Relaxed point defects in ZrYGe2 (P21/m)

Each is one defect in a periodic cell, named by the atoms that it adds and removes. Nearby atoms may have rearranged, and its site needn't be the most stable one. Unless it was free, the lattice is the bulk crystal's, which may come from another functional.

One Y vacancy (Ge24Y11Zr12), relaxed in r2SCAN:
47
Lattice="-1.9868 -7.8381 5.2053 -4.1266 0 -10.4099 8.1001 -7.8381 -0.0007" pbc="T T T"
Y -2.066 -0.968 -6.703
Zr 1.979 -12.732 -6.636
Y -2.095 -8.78 -6.581
Zr 2.007 -8.809 -6.624
Y -2.084 -4.925 -6.586
Zr 2.01 -4.904 -6.621
Ge 3.924 -10.78 -6.189
Ge -4.224 -6.85 -6.176
Ge 3.933 -6.865 -6.206
Ge 0.048 -10.748 -6.073
Ge 0.063 -2.934 -6.086
Ge 0.067 -6.858 -6.037
Ge -4.161 -8.765 -4.36
Ge -4.157 -4.947 -4.363
Ge 3.935 -8.834 -4.33
Ge 0.036 -12.718 -4.225
Ge -0.003 -8.743 -4.216
Ge 0.007 -4.966 -4.221
Zr 1.924 -14.692 -3.798
Zr 1.966 -10.776 -3.802
Zr 2.013 -6.864 -3.779
Y -2.023 -2.938 -3.773
Y -2.042 -10.773 -3.744
Y 4.049 -12.764 -1.502
Zr 0.042 -8.814 -1.416
Y 4.032 -8.826 -1.448
Zr 0.034 -4.911 -1.42
Y 4.023 -4.884 -1.446
Zr -0.008 -0.976 -1.429
Ge 1.952 -10.793 -0.99
Ge -1.907 -6.868 -0.962
Ge 1.954 -6.858 -0.969
Ge 1.923 -2.924 -0.972
Ge 6.163 -10.812 -0.907
Ge 6.144 -6.852 -0.895
Ge 1.946 -12.729 0.876
Ge 1.943 -8.813 0.92
Ge 1.94 -4.892 0.917
Ge -1.934 -8.806 0.961
Ge 6.154 -8.823 0.975
Ge -1.938 -4.921 0.962
Y 4.071 -14.705 1.427
Zr -0.016 -10.762 1.415
Y 4.079 -10.781 1.449
Zr -0.012 -6.857 1.443
Zr -0.033 -2.956 1.405
Y 4.071 -6.849 1.482

One Zr vacancy (Ge24Y12Zr11), relaxed in r2SCAN:
47
Lattice="-1.9868 -7.8381 5.2053 -4.1266 0 -10.4099 8.1001 -7.8381 -0.0007" pbc="T T T"
Y -2.079 -8.814 -6.663
Y -2.079 -4.907 -6.654
Y -2.093 -0.962 -6.677
Zr 2.017 -12.742 -6.628
Zr 1.973 -8.855 -6.596
Zr 1.97 -4.882 -6.606
Ge 3.949 -10.77 -6.194
Ge -4.181 -6.864 -6.186
Ge 3.876 -6.863 -6.198
Ge 0.037 -10.811 -6.063
Ge 0.056 -6.868 -6.094
Ge 0.044 -2.926 -6.086
Ge -4.218 -8.784 -4.377
Ge -4.211 -4.92 -4.397
Ge 3.919 -8.796 -4.314
Ge 0.131 -12.789 -4.241
Ge 0.043 -8.826 -4.214
Ge 0.046 -4.89 -4.212
Y -2.036 -10.78 -3.76
Zr 1.98 -10.78 -3.817
Y -2.008 -6.859 -3.758
Zr 1.951 -6.858 -3.771
Y -2.045 -2.917 -3.752
Y 4.007 -12.747 -1.478
Zr 0.024 -8.811 -1.411
Y 4.02 -8.807 -1.437
Zr 0.019 -4.876 -1.407
Y 4.029 -4.916 -1.447
Zr 0.017 -0.98 -1.418
Ge 1.934 -10.794 -1.006
Ge 1.932 -6.849 -0.972
Ge 1.959 -2.93 -0.956
Ge 6.14 -10.761 -0.863
Ge -1.938 -6.846 -0.894
Ge 6.182 -6.862 -0.829
Ge 1.925 -12.753 0.891
Ge 1.944 -8.832 0.874
Ge 1.949 -4.895 0.889
Ge -1.936 -8.81 0.978
Ge 6.242 -8.774 0.965
Ge -1.943 -4.908 0.972
Zr -0.012 -10.779 1.427
Zr -0.009 -6.858 1.415
Zr -0.019 -2.94 1.413
Y 4.07 -14.697 1.459
Y 4.073 -10.801 1.451
Y 4.069 -6.861 1.457

One Ge vacancy (Ge23Y12Zr12, net moment 1 μB), relaxed in r2SCAN:
47
Lattice="-1.9868 -7.8381 5.2053 -4.1266 0 -10.4099 8.1001 -7.8381 -0.0007" pbc="T T T"
Y -2.092 -8.818 -6.652
Y -2.087 -4.903 -6.65
Zr 2.01 -12.723 -6.647
Zr 2.018 -8.81 -6.615
Zr 2.017 -4.915 -6.612
Y -2.079 -1.022 -6.649
Ge 3.924 -10.777 -6.183
Ge -4.185 -6.858 -6.205
Ge 3.979 -6.86 -6.187
Ge 0.054 -10.773 -6.078
Ge 0.054 -6.863 -6.077
Ge 0.052 -2.948 -6.08
Ge -4.18 -8.816 -4.32
Ge 3.932 -8.819 -4.32
Ge -4.173 -4.894 -4.326
Ge 0.053 -12.735 -4.223
Ge 0.043 -8.815 -4.214
Ge 0.043 -4.924 -4.212
Zr 1.98 -14.69 -3.783
Zr 1.967 -10.773 -3.776
Zr 1.971 -6.865 -3.785
Y -2.04 -10.776 -3.749
Y -2.052 -6.86 -3.732
Y -2.019 -2.947 -3.746
Y 4.023 -12.693 -1.453
Zr 0.012 -8.861 -1.404
Y 4.018 -8.808 -1.447
Zr 0.008 -4.854 -1.404
Y 4.018 -4.905 -1.449
Zr 0.019 -0.982 -1.44
Ge 1.933 -10.771 -0.985
Ge 1.866 -6.856 -0.989
Ge 1.932 -2.944 -0.978
Ge 6.159 -10.773 -0.874
Ge 6.168 -6.854 -0.886
Ge 1.943 -12.737 0.886
Ge -1.929 -8.784 0.878
Ge 1.935 -8.826 0.881
Ge -1.926 -4.932 0.88
Ge 1.932 -4.898 0.88
Ge 6.169 -8.799 0.984
Y 4.106 -14.693 1.432
Zr -0.041 -10.792 1.43
Zr -0.054 -6.86 1.381
Zr -0.029 -2.93 1.425
Y 4.098 -10.773 1.457
Y 4.075 -6.858 1.453
